Relaxed structures: Cmcm HfSi2(021) on Fddd TiSi2(010)

4 cells of HfSi2(021) on 6 of TiSi2(010), with [3-12] along [101]; the film is strained by +4.1% and −1.4% in the plane and −0.4% along its normal. The learned potential PET-MAD placed the film on the substrate, for up to three pairs of terminations. DFT then relaxed up to 6 Å on each side of the interface, with the rest of the substrate held and the rest of the film rigid, and the same atoms of each slab alone.

The interface (32 Hf, 136 Si and 36 Ti atoms), relaxed in r2SCAN+rVV10:
204
Lattice="-4.7772 8.5082 0 -11.9431 -4.2541 0 0 0 38.4" pbc="T T F"
Si -8.37 -2.139 6.971
Si -10.759 2.115 6.971
Si -5.982 2.115 6.971
Si -1.204 2.115 6.971
Si -8.37 6.37 6.971
Si -3.593 6.37 6.971
Ti -14.326 -0.002 7.505
Ti -9.549 -0.002 7.505
Ti -4.772 -0.002 7.505
Ti -16.715 4.252 7.505
Ti -11.938 4.252 7.505
Ti -7.161 4.252 7.505
Si -10.749 -2.124 8.247
Si -5.972 -2.124 8.247
Si -13.137 2.13 8.247
Si -8.36 2.13 8.247
Si -3.583 2.13 8.247
Si -5.972 6.384 8.247
Si -11.941 0.001 8.651
Si -7.164 0.001 8.651
Si -2.387 0.001 8.651
Si -14.33 4.255 8.651
Si -9.553 4.255 8.651
Si -4.775 4.255 8.651
Ti -8.362 -2.126 9.579
Ti -10.751 2.128 9.579
Ti -5.974 2.128 9.579
Ti -1.197 2.128 9.579
Ti -8.362 6.383 9.579
Ti -3.585 6.383 9.579
Si -9.555 0.001 10.261
Si -4.778 0.001 10.261
Si -0.001 0.001 10.261
Si -11.944 4.255 10.261
Si -7.167 4.255 10.261
Si -2.389 4.255 10.261
Si -10.752 -2.128 10.819
Si -5.975 -2.128 10.819
Si -13.141 2.126 10.819
Si -8.364 2.126 10.819
Si -3.586 2.126 10.819
Si -5.975 6.38 10.819
Ti -11.943 0.001 11.552
Ti -7.166 0.001 11.552
Ti -2.388 0.001 11.552
Ti -14.331 4.255 11.552
Ti -9.554 4.255 11.552
Ti -4.777 4.255 11.552
Si -8.36 -2.127 12.276
Si -10.749 2.127 12.276
Si -5.972 2.127 12.276
Si -1.194 2.127 12.276
Si -8.36 6.381 12.276
Si -3.583 6.381 12.276
Si -9.555 0 12.898
Si -4.777 0 12.898
Si 0 0 12.898
Si -11.943 4.254 12.898
Si -7.166 4.254 12.898
Si -2.389 4.254 12.898
Ti -10.745 -2.121 13.619
Ti -13.137 2.136 13.598
Ti -8.365 2.126 13.641
Ti -10.736 6.373 13.65
Ti -3.587 2.124 13.652
Ti -5.97 6.386 13.652
Si -11.948 0.003 14.211
Si -7.16 0.001 14.276
Si -14.312 4.262 14.283
Si -2.395 -0.001 14.393
Si -4.794 4.244 14.393
Si -9.523 4.26 14.407
Si -8.355 -2.119 14.928
Si -5.98 2.122 14.921
Si -1.206 2.135 14.899
Si -15.52 2.151 14.899
Si -10.749 2.151 14.898
Si -8.336 6.368 15.006
Ti -11.951 -4.23 15.714
Ti -9.575 0.019 15.674
Ti -4.778 -0.012 15.724
Ti -11.929 4.274 15.695
Ti -2.414 4.28 15.715
Ti -7.142 4.233 15.79
Si -10.747 -2.119 16.363
Si -8.398 2.123 16.442
Si -3.584 2.123 16.415
Si -13.16 2.211 16.392
Si -5.979 6.399 16.434
Si -10.694 6.306 16.454
Si -12.001 0.104 16.661
Si -7.272 -0.019 16.767
Si -14.278 4.38 16.822
Si -4.737 4.283 16.986
Si -2.401 0.015 17.094
Si -9.561 4.199 17.056
Ti -13.167 -1.903 17.58
Ti -5.965 1.933 17.641
Ti -10.802 2.038 17.627
Ti -15.501 2.367 17.555
Ti -8.311 -2.098 17.731
Ti -8.261 6.272 17.878
Si -5.316 -0.592 18.23
Si -10.426 -0.595 18.278
Si -0.182 0.211 18.304
Si -13.86 0.533 18.359
Si -11.871 4.17 18.381
Si -7.125 3.989 18.468
Si -7.431 -0.148 19.285
Si -14.106 4.637 19.279
Si -5.069 3.138 19.533
Si -4.009 5.401 19.54
Si -6.908 7.644 19.754
Si -12.15 -2.106 19.92
Si -8.872 4.526 19.927
Si -10.413 1.191 19.996
Hf -12.91 2.365 20.405
Hf -11.188 5.793 20.446
Hf -4.59 0.438 20.554
Hf -2.569 3.394 20.634
Hf -9.56 -1.335 20.75
Hf -7.849 2.076 20.727
Hf -16.215 3.867 20.788
Hf -6.261 5.188 20.92
Si -12.016 -0.056 21.44
Si -1.916 0.948 21.415
Si -10.358 3.235 21.414
Si -8.597 6.444 21.461
Si -6.867 -0.476 21.712
Si -13.424 4.691 21.687
Si -5.117 2.704 21.815
Si -3.254 5.728 21.772
Si -10.609 -2.867 22.709
Si -8.832 0.419 22.7
Si -7.11 3.585 22.789
Si -5.25 6.709 22.786
Si -10.183 5.178 23.044
Si -3.578 -0.154 23.097
Si -11.955 1.934 23.06
Si -1.737 2.981 23.144
Hf -7.828 -2.123 23.716
Hf -14.375 3.169 23.733
Hf -6.033 1.061 23.752
Hf -4.201 4.236 23.781
Hf -11.077 -0.528 24.008
Hf -0.942 0.52 24.034
Hf -9.36 2.697 24.009
Hf -7.566 5.883 24.05
Si -5.228 -1.395 24.687
Si -13.533 0.711 24.685
Si -3.398 1.775 24.692
Si -11.787 3.922 24.673
Si -10.071 -3.038 25.052
Si -8.279 0.153 25.052
Si -6.488 3.344 25.052
Si -4.696 6.534 25.052
Si -12.098 -2.075 25.983
Si -10.307 1.115 25.983
Si -8.516 4.306 25.983
Si -6.724 7.496 25.983
Si -5.029 0.565 26.332
Si -13.389 2.693 26.332
Si -3.238 3.756 26.332
Si -11.598 5.883 26.332
Hf -9.276 -1.401 26.997
Hf -7.484 1.79 26.997
Hf -15.845 3.917 26.997
Hf -5.693 4.98 26.997
Hf -12.57 0.224 27.258
Hf -2.418 1.287 27.258
Hf -10.778 3.414 27.258
Hf -8.987 6.605 27.258
Si -6.649 -0.671 27.904
Si -15.009 1.456 27.904
Si -4.857 2.519 27.904
Si -13.217 4.646 27.904
Si -11.519 -2.316 28.315
Si -9.727 0.875 28.315
Si -7.936 4.065 28.315
Si -6.144 7.256 28.315
Si -13.521 -1.354 29.242
Si -3.369 -0.29 29.242
Si -11.729 1.837 29.242
Si -9.938 5.027 29.242
Si -8.336 -1.839 29.638
Si -6.545 1.352 29.638
Si -14.905 3.479 29.638
Si -4.753 4.542 29.638
Hf -10.845 -0.629 30.282
Hf -0.693 0.435 30.282
Hf -9.054 2.562 30.282
Hf -7.262 5.752 30.282
Hf -5.687 -1.15 30.444
Hf -14.047 0.977 30.444
Hf -3.895 2.041 30.444
Hf -12.255 4.168 30.444
Si -9.838 -3.103 31.124
Si -8.047 0.087 31.124
Si -6.255 3.278 31.124
Si -4.464 6.468 31.124
Si -13.357 -1.433 31.56
Si -3.205 -0.37 31.56
Si -11.565 1.757 31.56
Si -9.774 4.948 31.56

The strained slab of Cmcm HfSi2(021) alone (32 Hf and 64 Si atoms), relaxed in r2SCAN+rVV10:
96
Lattice="-4.7772 8.5082 0 -11.9431 -4.2541 0 0 0 25.6" pbc="T T F"
Si -7.062 -0.446 6.757
Si -5.271 2.744 6.757
Si -13.631 4.871 6.756
Si -3.479 5.935 6.756
Si -12.36 -1.96 7.136
Si -10.569 1.231 7.136
Si -8.777 4.421 7.136
Si -6.986 7.612 7.136
Hf -4.574 0.316 7.866
Hf -12.934 2.443 7.866
Hf -2.782 3.507 7.867
Hf -11.143 5.634 7.867
Hf -9.545 -1.255 8.027
Hf -7.753 1.935 8.027
Hf -16.113 4.062 8.027
Hf -5.962 5.126 8.027
Si -12.05 -0.053 8.662
Si -1.899 1.01 8.662
Si -10.259 3.137 8.662
Si -8.467 6.328 8.662
Si -6.918 -0.529 9.068
Si -5.126 2.661 9.068
Si -13.486 4.788 9.068
Si -3.335 5.852 9.068
Si -10.676 -2.757 9.993
Si -8.885 0.434 9.993
Si -7.093 3.624 9.993
Si -5.302 6.815 9.993
Si -3.575 -0.168 10.38
Si -11.935 1.959 10.38
Si -1.784 3.022 10.38
Si -10.144 5.149 10.38
Hf -7.816 -2.121 11.045
Hf -6.024 1.069 11.045
Hf -14.384 3.196 11.045
Hf -4.233 4.26 11.045
Hf -11.113 -0.495 11.328
Hf -0.962 0.568 11.328
Hf -9.322 2.695 11.328
Hf -7.53 5.886 11.328
Si -5.192 -1.399 11.961
Si -13.552 0.728 11.961
Si -3.4 1.792 11.961
Si -11.76 3.919 11.961
Si -10.073 -3.017 12.336
Si -8.281 0.173 12.336
Si -6.49 3.364 12.336
Si -4.699 6.554 12.336
Si -12.101 -2.055 13.266
Si -10.309 1.136 13.266
Si -8.518 4.326 13.266
Si -6.726 7.517 13.266
Si -5.031 0.586 13.616
Si -13.391 2.713 13.616
Si -3.24 3.776 13.616
Si -11.6 5.904 13.616
Hf -9.278 -1.38 14.28
Hf -7.486 1.81 14.28
Hf -15.847 3.937 14.28
Hf -5.695 5.001 14.28
Hf -12.572 0.244 14.541
Hf -2.42 1.308 14.541
Hf -10.781 3.435 14.541
Hf -8.989 6.625 14.541
Si -6.651 -0.651 15.188
Si -15.011 1.476 15.188
Si -4.859 2.539 15.188
Si -13.219 4.667 15.188
Si -11.521 -2.295 15.598
Si -9.729 0.895 15.598
Si -7.938 4.086 15.598
Si -6.146 7.276 15.598
Si -13.523 -1.333 16.526
Si -3.371 -0.27 16.526
Si -11.731 1.857 16.526
Si -9.94 5.048 16.526
Si -8.338 -1.819 16.921
Si -6.547 1.372 16.921
Si -14.907 3.499 16.921
Si -4.755 4.562 16.921
Hf -10.847 -0.608 17.566
Hf -0.696 0.455 17.566
Hf -9.056 2.582 17.566
Hf -7.264 5.773 17.566
Hf -5.689 -1.129 17.727
Hf -14.049 0.998 17.727
Hf -3.897 2.061 17.727
Hf -12.258 4.188 17.727
Si -9.84 -3.083 18.408
Si -8.049 0.108 18.408
Si -6.257 3.298 18.408
Si -4.466 6.489 18.408
Si -13.359 -1.413 18.844
Si -3.207 -0.349 18.844
Si -11.567 1.778 18.844
Si -9.776 4.968 18.844
